Relaxed structures from a DFT study of self-trapped holes (a peroxide at charge +2) in amorphous In-Zn oxide (In:Zn = 1:1)

They can include metastable forms and reference structures, such as a clean host or a free molecule. Learned potentials proposed many of the starting structures, and made any amorphous part.

A periodic cell (In36O90Zn36, charge +2), relaxed in r2SCAN:
162
Lattice="12.7732 0 0 0 12.7732 0 0 0 12.7732" pbc="T T T"
O 9.064 5.238 0.106
O 2.033 0.279 0.31
Zn 10.204 6.755 0.299
O 7.112 0.809 0.377
Zn 1.995 9.372 0.396
Zn 3.523 11.783 0.362
O 4.167 2.942 0.487
O 1.033 7.742 0.513
Zn 6.64 11.699 0.568
In 0.198 11.972 0.622
O 5.582 8.348 0.87
O 8.68 7.945 1.028
O 3.152 5.738 1.103
In 9.451 10.031 1.099
Zn 8.996 1.023 1.172
Zn 5.641 1.754 1.194
Zn -0.001 2.396 1.174
O 6.115 5.476 1.203
Zn 7.418 3.994 1.337
Zn 12.219 8.651 1.34
O 11.543 3.838 1.51
O 3.261 10.221 1.533
O 4.434 0.305 1.733
O 0.506 10.267 1.747
O 9.277 12.025 1.691
O 12.227 0.674 1.824
O 8.965 2.866 1.762
O 1.683 3.225 1.84
Zn 4.589 4.463 1.928
O 11.236 7.087 1.892
In 2.66 1.357 2.094
Zn 1.993 6.939 2.088
Zn 6.434 6.996 2.275
O 8.36 7.233 2.288
Zn 11.995 5.386 2.538
In 5.001 9.56 2.497
O 6.51 11.152 2.522
O 6.012 3.053 2.612
O 9.568 9.621 3.263
In 1.97 10.478 3.345
O 0.882 5.877 3.353
Zn 5.059 12.315 3.374
In 10.122 3.138 3.498
In 8.475 11.465 3.486
O 1.821 12.749 3.531
O 5.515 7.918 3.629
O 2.266 8.256 3.581
In 10.017 7.322 3.656
In 1.988 4.137 3.777
O 3.984 4.904 3.824
In 12.483 0.227 3.915
O 10.605 5.131 4.015
O 4.003 10.752 3.966
O 3.039 2.283 4.052
O 11.802 2.184 4.313
In 5.023 2.859 4.402
O 11.737 8.237 4.413
O 10.591 12.162 4.351
In 4.075 6.925 4.697
O 0.3 10.93 4.689
In 11.1 10.158 4.763
O 4.99 0.672 4.916
O 8.851 2.199 4.897
In 0.77 7.423 4.966
O 8.106 11.961 5.39
In 2.689 0.79 5.541
Zn 9.646 0.58 5.612
O 1.222 3.86 5.649
O 9.42 6.861 5.686
Zn 4.239 10.544 5.833
O 5.81 6.311 5.891
Zn 6.37 12.617 5.948
Zn 10.806 5.36 6.024
O 2.473 6.617 6.007
Zn 7.713 6.188 6.062
Zn 7.654 2.926 6.171
O 4.191 8.65 6.223
In 12.434 2.684 6.277
O 5.578 3.188 6.304
O 0.624 0.836 6.379
O 6.034 10.715 6.505
Zn 0.915 10.927 6.545
O 2.755 11.641 6.488
O 12.471 6.291 6.63
O 10.029 9.877 6.619
O 0.888 8.914 6.721
Zn 8.065 10.392 6.68
Zn 5.82 8.05 6.94
O 10.84 3.71 7.093
O 7.717 4.605 7.118
O 7.091 1.2 7.194
In 1.488 5.179 7.231
Zn 9.56 8.053 7.254
O 10.242 0.21 7.429
In 5.337 4.953 7.442
O 3.394 1.508 7.487
O 7.612 8.227 7.569
In 2.737 8.373 7.614
Zn 10.756 11.14 7.981
In 12.554 7.83 8.128
In 5.36 1.777 8.2
O 3.334 4.646 8.176
O 12.704 11.28 8.189
Zn 0.176 0.514 8.329
Zn 3.083 12.315 8.314
O 0.78 3.457 8.382
Zn 5.883 10.756 8.415
In 8.499 0.468 8.497
O 7.849 11.221 8.459
O 5.141 6.858 8.622
Zn 2.629 2.81 8.698
Zn 10.489 2.952 8.83
O 1.673 6.891 8.77
O 10.63 7.55 8.79
O 4.933 12.388 8.833
Zn 7.774 4.103 8.987
O 2.914 9.985 8.973
O 5.805 3.696 9.112
O 8.695 2.438 9.396
O 11.77 1.558 9.541
O 1.72 0.053 9.604
In 7.062 7.56 9.56
O 8.303 5.752 9.839
In 3.436 6.059 9.774
O 6.014 9.54 9.923
O 10.37 10.809 9.905
In 1.007 10.817 10.035
Zn 10.218 5.985 10.079
O 0.121 8.825 10.102
In 0.105 3.531 10.34
O 6.002 1.442 10.401
In 8.221 10.59 10.422
O 10.892 4.159 10.538
O 3.093 2.509 10.569
O 8.659 12.703 10.58
O 8.659 8.55 10.712
In 10.801 8.902 10.736
Zn 5.23 12.564 10.715
In 10.797 0.14 10.803
In 4.06 9.628 10.753
O 1.341 5.186 11.074
In 5.052 3.192 11.166
O 3.287 7.699 11.234
Zn 1.904 1.096 11.272
In 7.894 1.75 11.347
In 0.774 7.155 11.296
O 4.142 5.033 11.407
O 12.492 11.962 11.436
O 11.332 6.925 11.462
O 6.419 6.966 11.484
Zn 7.552 5.412 11.689
O 2.333 10.511 11.673
O 5.05 11.297 12.031
O 0.733 2.604 12.082
O 7.02 3.54 12.065
O 9.952 1.613 12.214
Zn 7.177 8.505 12.447
O 7.82 10.376 12.533
In 10.287 3.628 12.647
In 2.415 4.044 12.592
In 4.65 6.684 12.654
O 11.079 9.557 12.769

A periodic cell (In36O90Zn36, charge +2), relaxed in HSE06:
162
Lattice="12.7732 0 0 0 12.7732 0 0 0 12.7732" pbc="T T T"
O 9.055 5.238 0.154
O 2.075 0.293 0.283
Zn 10.187 6.781 0.326
O 7.154 0.834 0.426
O 4.189 2.969 0.449
Zn 1.976 9.391 0.378
Zn 3.544 11.777 0.388
O 1.018 7.758 0.506
Zn 6.661 11.718 0.576
In 0.251 12.024 0.583
O 5.569 8.342 0.881
Zn 0.046 2.45 1.078
O 11.822 4.07 1.082
O 3.172 5.775 1.118
O 8.662 7.965 1.076
In 9.444 10.049 1.102
Zn 9.06 1.057 1.198
Zn 5.646 1.771 1.202
O 6.138 5.474 1.2
Zn 12.209 8.675 1.334
Zn 7.486 4.002 1.352
O 3.239 10.218 1.534
O 4.427 0.334 1.745
O 0.482 10.32 1.705
O 9.248 12.032 1.709
O 12.27 0.737 1.762
O 9.091 2.902 1.832
O 1.725 3.219 1.847
Zn 4.633 4.463 1.933
O 11.225 7.112 1.922
In 2.645 1.343 2.105
Zn 1.96 6.948 2.095
Zn 6.427 7.004 2.27
O 8.346 7.297 2.32
Zn 11.974 5.356 2.481
In 4.961 9.541 2.496
O 6.484 11.12 2.52
O 6.039 3.056 2.63
O 0.864 5.848 3.342
O 9.561 9.647 3.26
In 1.926 10.48 3.328
Zn 5.038 12.289 3.366
O 2.131 8.313 3.542
In 8.432 11.447 3.481
O 1.777 12.75 3.513
O 5.43 7.885 3.607
In 10.018 3.12 3.682
In 10.017 7.317 3.664
In 12.441 0.234 3.85
In 1.997 4.139 3.779
O 3.987 4.873 3.817
O 10.614 5.096 3.98
O 3.966 10.735 3.955
O 3.025 2.266 4.057
O 11.772 2.179 4.3
O 10.572 12.179 4.344
In 5.01 2.828 4.396
O 11.69 8.241 4.473
In 4.114 6.851 4.745
O 0.256 10.949 4.667
In 11.069 10.173 4.757
O 4.984 0.659 4.892
In 0.745 7.425 4.938
O 8.778 2.16 4.997
O 8.059 11.959 5.37
In 2.681 0.77 5.532
Zn 9.61 0.523 5.649
O 1.234 3.861 5.646
O 9.429 6.83 5.679
Zn 4.237 10.515 5.816
O 5.81 6.29 5.925
O 2.451 6.615 5.94
Zn 10.838 5.367 6.019
Zn 6.336 12.637 5.982
Zn 7.723 6.197 6.15
In 12.461 2.678 6.244
Zn 7.565 2.898 6.251
O 5.553 3.194 6.284
O 4.187 8.627 6.251
O 0.631 0.85 6.398
O 6.006 10.733 6.541
Zn 0.886 10.93 6.523
O 2.736 11.62 6.467
O 12.494 6.286 6.627
O 9.986 9.902 6.603
O 0.861 8.91 6.713
Zn 8.032 10.427 6.695
Zn 5.786 8.003 7.015
O 10.875 3.689 7.054
O 7.695 4.595 7.164
In 1.512 5.191 7.209
Zn 9.563 8.072 7.228
O 7.01 1.183 7.278
O 3.403 1.481 7.436
O 10.182 0.205 7.472
In 5.356 4.916 7.468
O 7.611 8.151 7.575
In 2.7 8.411 7.593
Zn 10.733 11.141 7.99
In 12.567 7.81 8.125
O 3.344 4.668 8.169
O 12.684 11.265 8.181
Zn 0.181 0.499 8.338
In 5.294 1.742 8.324
Zn 3.058 12.307 8.294
O 0.809 3.493 8.403
In 8.455 0.482 8.544
Zn 5.866 10.781 8.454
O 7.828 11.232 8.495
Zn 2.638 2.816 8.627
O 5.179 6.81 8.657
O 1.703 6.898 8.72
Zn 10.519 2.928 8.801
O 10.645 7.548 8.759
O 4.881 12.378 8.896
Zn 7.776 4.084 9.028
O 2.886 9.974 8.973
O 5.814 3.67 9.131
O 8.731 2.434 9.416
O 1.697 0.011 9.599
O 11.79 1.558 9.554
In 7.07 7.551 9.583
In 3.435 6.083 9.771
O 8.303 5.743 9.87
O 5.988 9.518 9.925
O 10.363 10.783 9.901
Zn 10.215 5.991 10.04
In 0.989 10.797 10.027
O 0.111 8.791 10.106
O 3.392 2.241 10.336
In 0.133 3.568 10.346
O 6.1 1.42 10.432
In 8.241 10.595 10.432
O 10.927 4.171 10.485
O 8.71 12.701 10.607
O 8.649 8.559 10.7
In 10.785 8.893 10.722
In 4.049 9.634 10.739
In 10.814 0.154 10.794
Zn 5.189 12.617 10.763
O 1.346 5.224 11.088
Zn 2.051 1.105 11.211
In 5.091 3.196 11.176
O 3.344 7.702 11.229
In 0.685 7.136 11.336
In 7.935 1.743 11.384
O 4.103 5.009 11.394
O 12.443 11.903 11.441
O 11.287 6.922 11.459
O 6.429 6.969 11.505
O 2.328 10.506 11.649
Zn 7.559 5.42 11.719
O 0.949 2.624 11.987
O 5.056 11.309 12.049
O 7.053 3.532 12.084
O 9.98 1.654 12.222
Zn 7.16 8.526 12.462
O 7.829 10.386 12.529
In 10.302 3.68 12.58
In 4.661 6.681 12.638
In 2.428 4.13 12.665
O 11.019 9.49 12.763

A periodic cell (In36O90Zn36, charge +1, net moment 1 μB), relaxed in HSE06:
162
Lattice="12.7732 0 0 0 12.7732 0 0 0 12.7732" pbc="T T T"
O 10.876 9.444 0.058
O 8.998 5.248 0.198
O 2.012 0.341 0.327
O 5.107 8.742 0.279
O 7.166 0.879 0.412
O 4.244 3.038 0.414
Zn 9.913 6.951 0.361
Zn 3.492 11.856 0.384
Zn 1.851 9.455 0.477
Zn 6.628 11.781 0.522
O 0.935 7.795 0.579
In 0.203 12.031 0.633
Zn 0.07 2.463 1.093
O 11.809 4.053 1.14
O 6.165 5.61 1.138
O 3.164 5.797 1.087
O 8.26 8.001 1.069
In 9.216 9.904 1.119
Zn 9.062 1.004 1.203
Zn 5.638 1.805 1.174
Zn 7.496 4.025 1.319
Zn 12.084 8.661 1.391
O 3.122 10.356 1.572
O 9.19 11.943 1.713
O 4.417 0.39 1.774
O 12.249 0.76 1.804
O 9.113 2.875 1.827
O 0.382 10.326 1.774
O 1.751 3.231 1.859
Zn 4.705 4.55 1.901
O 11.022 7.107 1.965
Zn 1.954 6.956 2.078
In 2.619 1.347 2.165
Zn 6.943 7.016 2.219
In 4.903 9.535 2.272
O 6.455 11.076 2.444
Zn 11.93 5.4 2.475
O 6.091 3.103 2.583
O 5.416 7.794 3.176
O 0.845 5.861 3.295
Zn 5.033 12.24 3.349
O 9.447 9.496 3.351
In 1.917 10.489 3.377
O 2.182 8.322 3.521
In 8.4 11.373 3.497
O 1.768 12.747 3.567
In 10.039 3.096 3.678
O 8.065 6.278 3.682
In 2.032 4.196 3.792
O 4.04 4.857 3.755
In 10.008 7.266 3.802
In 12.415 0.188 3.873
O 4.006 10.663 3.922
O 3.033 2.28 4.086
O 10.677 5.042 4.054
In 5.035 2.815 4.332
O 10.538 12.101 4.314
O 11.732 2.095 4.375
O 11.753 8.228 4.438
In 4.189 6.899 4.585
O 0.235 10.939 4.707
In 11.044 10.119 4.789
O 5.016 0.642 4.865
In 0.813 7.418 4.936
O 8.777 2.102 4.955
O 8.045 11.863 5.396
Zn 9.596 0.464 5.63
In 2.695 0.778 5.557
O 1.213 3.833 5.625
Zn 7.794 5.977 5.661
O 2.515 6.447 5.712
O 5.887 6.355 5.795
Zn 4.247 10.482 5.78
O 9.541 6.786 5.867
Zn 6.328 12.586 6
Zn 10.906 5.346 6.114
Zn 7.575 2.868 6.197
O 5.561 3.208 6.226
O 4.196 8.564 6.199
In 12.473 2.645 6.277
O 0.66 0.83 6.452
Zn 0.899 10.928 6.546
O 2.76 11.604 6.472
O 12.572 6.291 6.634
O 5.953 10.72 6.599
O 0.97 8.902 6.724
O 10.039 9.87 6.657
Zn 8.016 10.354 6.782
Zn 5.878 8.011 6.917
O 7.706 4.623 7.019
O 10.907 3.665 7.106
In 1.597 5.19 7.149
O 7.038 1.19 7.226
Zn 9.546 8.038 7.34
O 3.414 1.503 7.435
In 5.412 4.966 7.368
O 10.197 0.184 7.453
O 7.619 8.402 7.601
In 2.811 8.533 7.684
Zn 10.768 11.132 8.008
O 3.41 4.66 8.125
In 12.64 7.806 8.131
O 12.728 11.246 8.222
In 5.33 1.792 8.257
Zn 3.089 12.288 8.31
Zn 0.218 0.484 8.379
O 0.852 3.525 8.421
In 8.472 0.506 8.524
Zn 5.816 10.769 8.521
O 7.79 11.285 8.516
Zn 2.665 2.826 8.648
O 5.231 6.83 8.564
O 1.808 6.914 8.614
O 10.726 7.544 8.807
O 4.919 12.451 8.841
Zn 10.542 2.927 8.852
Zn 7.822 4.147 8.922
O 5.86 3.723 9.055
O 2.994 10.034 9.085
O 8.729 2.476 9.372
In 7.074 7.601 9.547
O 1.734 0.007 9.634
O 11.818 1.551 9.573
In 3.492 6.096 9.708
O 8.329 5.775 9.829
O 10.393 10.786 9.921
O 5.963 9.519 9.984
Zn 10.243 6.016 10.113
O 0.153 8.781 10.128
In 1.054 10.782 10.068
O 6.142 1.479 10.38
O 3.417 2.234 10.356
In 0.14 3.609 10.355
In 8.269 10.627 10.414
O 10.922 4.172 10.53
O 8.658 8.582 10.642
O 8.755 12.747 10.581
Zn 5.112 12.737 10.707
In 10.839 0.153 10.818
In 10.804 8.888 10.752
In 4.129 9.578 11.035
In 5.13 3.236 11.131
O 1.319 5.232 11.112
Zn 2.039 1.127 11.234
O 3.177 7.638 11.166
O 4.109 5.023 11.348
In 7.963 1.773 11.365
O 6.384 6.956 11.426
In 0.766 7.17 11.386
O 12.455 11.883 11.476
O 11.253 6.947 11.554
Zn 7.548 5.449 11.683
O 2.317 10.491 11.727
O 0.951 2.643 11.993
O 5.003 11.485 12.041
O 7.074 3.559 12.062
O 9.994 1.665 12.239
Zn 7.04 8.583 12.362
O 7.752 10.457 12.442
In 10.291 3.707 12.636
In 4.639 6.703 12.617
In 2.453 4.133 12.655
